Relaxed point defects in W2C (Pbcn)

Each is one defect in a periodic cell, named by the atoms that it adds and removes. Nearby atoms may have rearranged, and its site needn't be the most stable one. Unless it was free, the lattice is the bulk crystal's, which may come from another functional.

Al in place of one W atom (AlC16W31), relaxed in r2SCAN:
48
Lattice="-4.7155 6.0794 5.2075 -4.7155 6.0794 -5.2075 -4.7155 -6.0794 -5.2075" pbc="T T T"
W -8.256 -0.763 -7.366
W -8.218 2.325 -7.376
C -7.075 0.751 -6.513
C -9.429 3.798 -6.491
W -5.907 -3.777 -5.596
W -5.861 -0.743 -5.63
W -10.641 2.303 -5.631
W -5.913 2.291 -5.636
W -10.602 5.335 -5.638
W -5.867 5.319 -5.646
W -8.281 0.753 -4.786
W -8.204 3.782 -4.775
C -4.673 -3.781 -3.9
C -7.059 -0.732 -3.906
C -9.436 2.307 -3.908
C -4.715 2.301 -3.897
C -11.806 5.359 -3.907
C -7.056 5.354 -3.904
W -5.906 -2.291 -3.021
W -5.866 0.746 -3.016
W -10.642 3.789 -3.032
W -5.913 3.798 -3.027
W -10.566 6.796 -3.024
W -5.829 6.831 -3.031
W -8.274 -0.728 -2.182
W -3.556 -0.737 -2.175
W -8.202 2.321 -2.206
W -3.5 2.292 -2.175
W -8.282 5.343 -2.177
W -8.217 8.373 -2.178
C -7.107 0.759 -1.283
C -2.331 0.751 -1.286
C -9.425 3.78 -1.304
C -4.721 3.763 -1.291
C -7.048 6.825 -1.319
C -9.414 9.853 -1.312
W -5.932 2.28 -0.432
W -5.862 5.325 -0.43
Al -8.359 0.679 0.397
W -3.56 0.749 0.425
W -8.231 3.813 0.435
W -3.495 3.794 0.43
W -8.267 6.839 0.43
W -8.212 9.866 0.428
C -4.722 2.288 1.301
C -7.062 5.35 1.312
W -5.914 3.788 2.175
W -5.856 6.832 2.184

Al in place of one C atom (AlC15W32), relaxed in r2SCAN:
48
Lattice="-4.7155 6.0794 5.2075 -4.7155 6.0794 -5.2075 -4.7155 -6.0794 -5.2075" pbc="T T T"
W -8.241 -0.749 -7.378
W -8.147 2.227 -7.171
C -6.977 0.656 -6.444
C -9.413 3.777 -6.433
W -6.001 -3.845 -5.835
W -5.856 -0.856 -5.56
W -10.626 2.259 -5.589
W -5.907 2.285 -5.597
W -5.896 5.331 -5.638
W -10.534 5.381 -5.58
W -8.255 0.744 -4.744
W -8.221 3.798 -4.737
Al -4.699 -3.344 -3.909
C -7.107 -0.753 -3.869
C -9.426 2.285 -3.903
C -4.712 2.295 -3.904
C -11.783 5.355 -3.901
C -7.067 5.356 -3.905
W -10.632 3.796 -3.069
W -5.867 0.725 -3.022
W -5.9 3.791 -3.024
W -10.573 6.83 -3.005
W -5.851 6.789 -3.016
W -6.254 -2.185 -2.647
W -3.565 -0.856 -2.249
W -8.227 2.257 -2.217
W -3.515 2.283 -2.21
W -8.319 5.384 -2.229
W -8.367 -0.683 -2.14
W -8.265 8.343 -2.143
C -2.444 0.657 -1.362
C -9.44 3.777 -1.374
C -7.068 0.752 -1.289
C -4.681 3.788 -1.324
C -7.068 6.834 -1.311
C -9.456 9.867 -1.276
W -5.87 2.261 -0.458
W -5.765 5.403 -0.46
W -7.873 3.906 0.035
W -8.286 0.701 0.414
W -3.565 0.75 0.405
W -3.504 3.776 0.413
W -8.269 6.808 0.422
W -8.238 9.87 0.426
C -4.712 2.295 1.304
C -7.027 5.329 1.269
W -5.88 6.822 2.148
W -5.919 3.775 2.195
